Relaxed structures: I4/mmm SrO2(001) on P-4m2 InGaP2(001) [zincblende (100)]

5 cells of SrO2(001) on 4 of InGaP2(001), with [2-10] along [010]; the film is strained by +0.9% and +0.9% in the plane and −0.2% along its normal. The learned potential PET-MAD placed the film on the substrate, for up to three pairs of terminations. DFT then relaxed up to 6 Å on each side of the interface, with the rest of the substrate held and the rest of the film rigid, and the same atoms of each slab alone.

The interface (16 Ga, 16 In, 60 O, 32 P and 30 Sr atoms), relaxed in r2SCAN+rVV10:
154
Lattice="0 7.9693 0 -7.9693 0 0 0 0 56" pbc="T T F"
Ga -5.976 1.992 7.448
Ga -1.991 5.976 7.448
P -1.993 0.193 7.534
P -1.99 3.791 7.534
P -5.978 4.178 7.534
P -5.975 7.776 7.534
In -3.985 3.983 9.173
In -0.001 3.982 9.175
In -3.985 7.967 9.175
In -0.001 7.968 9.173
P -3.982 1.99 10.734
P -0.002 1.989 10.733
P -7.967 5.975 10.734
P -3.987 5.973 10.733
Ga -5.977 1.992 12.03
Ga -1.992 1.992 12.03
Ga -5.977 5.977 12.03
Ga -1.992 5.977 12.03
P -5.977 0 13.337
P -1.992 0 13.337
P -5.977 3.985 13.337
P -1.992 3.985 13.337
In -3.985 0 14.885
In 0 0 14.885
In -3.985 3.985 14.885
In 0 3.985 14.885
P -3.985 1.992 16.433
P 0 1.992 16.433
P -3.985 5.977 16.433
P 0 5.977 16.433
Ga -5.977 1.992 17.74
Ga -1.992 1.992 17.74
Ga -5.977 5.977 17.74
Ga -1.992 5.977 17.74
P -5.977 0 19.046
P -1.992 0 19.046
P -5.977 3.985 19.046
P -1.992 3.985 19.046
In -3.985 0 20.594
In 0 0 20.594
In -3.985 3.985 20.594
In 0 3.985 20.594
P -3.985 1.992 22.142
P 0 1.992 22.142
P -3.985 5.977 22.142
P 0 5.977 22.142
Ga -5.977 1.992 23.449
Ga -1.992 1.992 23.449
Ga -5.977 5.977 23.449
Ga -1.992 5.977 23.449
P -5.916 -0.001 24.757
P -2.052 0 24.757
P -5.926 3.986 24.76
P -2.046 3.983 24.76
In -7.968 0.002 26.197
In -0.002 3.986 26.221
In -3.986 3.982 26.428
In -3.984 7.966 26.438
P -7.441 1.985 27.769
P -0.528 5.99 27.768
P -3.85 1.996 28.072
P -4.119 5.967 28.072
Ga -1.612 1.929 28.354
Ga -6.357 6.034 28.358
O -0.732 1.599 30.327
O -7.233 6.336 30.327
O -5.622 3.276 30.555
O -2.339 4.652 30.552
O -3.984 7.95 30.57
Sr -1.625 7.108 31.148
Sr -6.34 0.824 31.162
Sr -3.304 2.38 31.305
Sr -7.964 3.965 31.28
Sr -4.655 5.548 31.304
O -0.99 1.526 31.833
O -6.967 6.398 31.832
O -5.635 3.134 32.047
O -2.323 4.799 32.043
O -3.98 7.951 32.065
O -6.426 0.775 33.781
O -3.163 2.387 33.792
O -7.967 3.966 33.788
O -4.8 5.548 33.792
O -1.538 7.158 33.78
Sr -0.798 1.569 34.528
Sr -5.58 3.167 34.543
Sr -2.381 4.765 34.542
Sr -7.165 6.362 34.527
Sr -3.98 7.95 34.521
O -6.371 0.777 35.273
O -3.183 2.37 35.273
O -7.965 3.964 35.273
O -4.777 5.558 35.273
O -1.589 7.152 35.273
O -0.792 1.574 37.088
O -5.574 3.168 37.088
O -2.386 4.761 37.088
O -7.168 6.355 37.088
O -3.98 7.949 37.088
Sr -6.37 0.777 37.837
Sr -3.183 2.371 37.837
Sr -7.964 3.965 37.837
Sr -4.777 5.559 37.837
Sr -1.589 7.153 37.837
O -0.792 1.574 38.586
O -5.574 3.167 38.586
O -2.386 4.761 38.586
O -7.168 6.355 38.586
O -3.98 7.949 38.586
O -6.371 0.777 40.401
O -3.183 2.37 40.401
O -7.965 3.964 40.401
O -4.777 5.558 40.401
O -1.589 7.152 40.401
Sr -0.792 1.574 41.15
Sr -5.574 3.168 41.15
Sr -2.386 4.762 41.15
Sr -7.168 6.356 41.15
Sr -3.98 7.95 41.15
O -6.371 0.777 41.899
O -3.183 2.37 41.899
O -7.965 3.964 41.899
O -4.777 5.558 41.899
O -1.589 7.152 41.899
O -0.792 1.574 43.714
O -5.574 3.168 43.714
O -2.386 4.761 43.714
O -7.168 6.355 43.714
O -3.98 7.949 43.714
Sr -6.38 0.777 44.453
Sr -3.192 2.371 44.453
Sr -0.005 3.965 44.453
Sr -4.786 5.559 44.453
Sr -1.599 7.153 44.453
O -0.806 1.577 45.204
O -5.588 3.17 45.204
O -2.4 4.764 45.204
O -7.182 6.358 45.204
O -3.994 7.952 45.204
O -6.376 0.772 47.029
O -3.188 2.366 47.029
O 0 3.96 47.029
O -4.782 5.553 47.029
O -1.594 7.147 47.029
Sr -0.8 1.566 47.739
Sr -5.581 3.16 47.739
Sr -2.393 4.754 47.739
Sr -7.175 6.348 47.739
Sr -3.987 7.941 47.739
O -6.381 0.766 48.536
O -3.193 2.36 48.536
O -0.005 3.954 48.536
O -4.787 5.548 48.536
O -1.599 7.142 48.536

The strained slab of I4/mmm SrO2(001) alone (60 O and 30 Sr atoms), relaxed in r2SCAN+rVV10:
90
Lattice="0 7.9693 0 -7.9693 0 0 0 0 32" pbc="T T F"
O -0.798 1.57 6.975
O -5.58 3.164 6.975
O -2.392 4.758 6.975
O -7.174 6.351 6.975
O -3.986 7.945 6.975
Sr -6.375 0.774 7.775
Sr -3.187 2.368 7.775
Sr 0 3.961 7.775
Sr -4.781 5.555 7.775
Sr -1.593 7.149 7.774
O -0.797 1.572 8.476
O -5.579 3.165 8.476
O -2.391 4.759 8.476
O -7.173 6.353 8.476
O -3.985 7.947 8.476
O -6.382 0.781 10.296
O -3.195 2.375 10.296
O -0.007 3.969 10.296
O -4.789 5.563 10.296
O -1.601 7.157 10.296
Sr -0.797 1.574 11.033
Sr -5.578 3.168 11.033
Sr -2.391 4.762 11.033
Sr -7.172 6.356 11.033
Sr -3.985 7.95 11.032
O -6.369 0.775 11.78
O -3.181 2.369 11.78
O -7.963 3.962 11.78
O -4.775 5.556 11.78
O -1.587 7.15 11.78
O -0.79 1.572 13.595
O -5.572 3.166 13.595
O -2.384 4.759 13.595
O -7.166 6.353 13.595
O -3.978 7.947 13.595
Sr -6.368 0.775 14.344
Sr -3.181 2.369 14.344
Sr -7.962 3.963 14.344
Sr -4.774 5.557 14.344
Sr -1.587 7.151 14.344
O -0.79 1.572 15.093
O -5.572 3.165 15.093
O -2.384 4.759 15.093
O -7.166 6.353 15.093
O -3.978 7.947 15.093
O -6.369 0.775 16.908
O -3.181 2.369 16.908
O -7.963 3.962 16.908
O -4.775 5.556 16.908
O -1.587 7.15 16.908
Sr -0.79 1.572 17.657
Sr -5.571 3.166 17.657
Sr -2.384 4.76 17.657
Sr -7.165 6.354 17.657
Sr -3.978 7.948 17.657
O -6.369 0.775 18.406
O -3.181 2.369 18.406
O -7.963 3.962 18.406
O -4.775 5.556 18.406
O -1.587 7.15 18.406
O -0.79 1.572 20.221
O -5.572 3.166 20.221
O -2.384 4.759 20.221
O -7.166 6.353 20.221
O -3.978 7.947 20.221
Sr -6.378 0.775 20.961
Sr -3.19 2.369 20.961
Sr -0.002 3.963 20.961
Sr -4.784 5.557 20.961
Sr -1.596 7.151 20.961
O -0.804 1.575 21.711
O -5.586 3.168 21.711
O -2.398 4.762 21.711
O -7.18 6.356 21.711
O -3.992 7.95 21.711
O -6.374 0.77 23.536
O -3.186 2.364 23.536
O -7.967 3.958 23.536
O -4.78 5.551 23.536
O -1.592 7.145 23.536
Sr -0.797 1.564 24.246
Sr -5.579 3.158 24.246
Sr -2.391 4.752 24.246
Sr -7.173 6.346 24.246
Sr -3.985 7.939 24.246
O -6.378 0.764 25.043
O -3.191 2.358 25.043
O -0.003 3.952 25.043
O -4.785 5.546 25.043
O -1.597 7.14 25.043

The interface (16 Ga, 16 In, 60 O, 32 P and 30 Sr atoms), relaxed in r2SCAN+rVV10:
154
Lattice="0 7.9693 0 -7.9693 0 0 0 0 56" pbc="T T F"
In -0.005 0.008 7.443
In -3.99 3.993 7.443
P -3.988 1.636 7.78
P -0.003 2.363 7.779
P -0.003 5.621 7.78
P -3.988 6.348 7.779
Ga -5.981 1.993 9.171
Ga -1.998 1.993 9.17
Ga -5.983 5.978 9.17
Ga -1.997 5.978 9.171
P -5.991 0 10.503
P -1.978 0 10.503
P -5.963 3.985 10.503
P -2.006 3.985 10.503
In -3.985 0 12.05
In 0 0 12.05
In -3.985 3.985 12.05
In 0 3.985 12.05
P -3.985 1.992 13.598
P 0 1.992 13.598
P -3.985 5.977 13.598
P 0 5.977 13.598
Ga -5.977 1.992 14.904
Ga -1.992 1.992 14.904
Ga -5.977 5.977 14.904
Ga -1.992 5.977 14.904
P -5.977 0 16.211
P -1.992 0 16.211
P -5.977 3.985 16.211
P -1.992 3.985 16.211
In -3.985 0 17.759
In 0 0 17.759
In -3.985 3.985 17.759
In 0 3.985 17.759
P -3.985 1.992 19.307
P 0 1.992 19.307
P -3.985 5.977 19.307
P 0 5.977 19.307
Ga -5.977 1.992 20.613
Ga -1.992 1.992 20.613
Ga -5.977 5.977 20.613
Ga -1.992 5.977 20.613
P -5.977 0 21.92
P -1.992 0 21.92
P -5.977 3.985 21.92
P -1.992 3.985 21.92
In -3.985 0 23.468
In 0 0 23.468
In -3.985 3.985 23.468
In 0 3.985 23.468
P -7.96 2.011 25.03
P -3.972 1.981 25.037
P -3.989 5.989 25.012
P -0.015 5.96 25
Ga -1.996 5.924 26.337
Ga -5.998 5.993 26.311
Ga -1.973 1.976 26.376
Ga -5.967 2.054 26.363
P -6.37 0.036 27.672
P -5.587 4.073 27.741
P -1.661 7.891 27.726
P -2.309 3.947 27.759
In -4.028 7.816 28.221
In -7.929 4.17 28.319
O -0.197 5.622 30.289
O -5.02 7.297 30.397
O -6.684 2.553 30.453
O -1.937 0.802 30.56
O -3.349 4.027 30.619
Sr -7.447 0.084 30.802
Sr -5.723 4.819 31.181
Sr -2.51 6.372 31.304
Sr -4.235 1.663 31.39
Sr -1.093 3.146 31.406
O -0.133 5.517 31.791
O -6.678 2.268 31.932
O -4.799 7.152 31.887
O -1.806 0.829 32.058
O -3.473 3.998 32.117
O -7.388 0.008 33.798
O -4.244 1.604 33.82
O -1.01 3.277 33.822
O -5.853 4.817 33.804
O -2.593 6.396 33.813
Sr -6.615 2.407 34.532
Sr -5.023 7.196 34.526
Sr -1.804 0.809 34.551
Sr -3.422 4.019 34.583
Sr -0.206 5.628 34.571
O -7.392 0.021 35.296
O -4.204 1.615 35.296
O -1.017 3.209 35.296
O -5.798 4.803 35.296
O -2.611 6.397 35.296
O -1.813 0.819 37.111
O -6.595 2.412 37.111
O -3.407 4.006 37.111
O -0.22 5.6 37.111
O -5.001 7.194 37.111
Sr -7.392 0.022 37.86
Sr -4.204 1.616 37.86
Sr -1.016 3.21 37.86
Sr -5.798 4.804 37.86
Sr -2.61 6.398 37.86
O -1.814 0.818 38.609
O -6.595 2.412 38.609
O -3.408 4.006 38.609
O -0.22 5.6 38.609
O -5.001 7.194 38.609
O -7.392 0.021 40.424
O -4.204 1.615 40.424
O -1.016 3.209 40.424
O -5.798 4.803 40.424
O -2.61 6.397 40.424
Sr -1.813 0.819 41.173
Sr -6.595 2.413 41.173
Sr -3.407 4.007 41.173
Sr -0.219 5.601 41.173
Sr -5.001 7.194 41.173
O -7.392 0.021 41.922
O -4.204 1.615 41.922
O -1.017 3.209 41.922
O -5.798 4.803 41.922
O -2.611 6.397 41.922
O -1.813 0.819 43.737
O -6.595 2.412 43.737
O -3.407 4.006 43.737
O -0.22 5.6 43.737
O -5.001 7.194 43.737
Sr -7.401 0.022 44.477
Sr -4.214 1.616 44.477
Sr -1.026 3.21 44.477
Sr -5.807 4.804 44.477
Sr -2.62 6.398 44.477
O -1.827 0.821 45.227
O -6.609 2.415 45.227
O -3.421 4.009 45.227
O -0.234 5.603 45.227
O -5.015 7.197 45.227
O -7.397 0.017 47.052
O -4.209 1.611 47.052
O -1.021 3.204 47.052
O -5.803 4.798 47.052
O -2.615 6.392 47.052
Sr -1.821 0.811 47.763
Sr -6.602 2.405 47.763
Sr -3.414 3.998 47.763
Sr -0.227 5.592 47.763
Sr -5.008 7.186 47.763
O -7.402 0.011 48.559
O -4.214 1.605 48.559
O -1.026 3.199 48.559
O -5.808 4.793 48.559
O -2.62 6.387 48.559
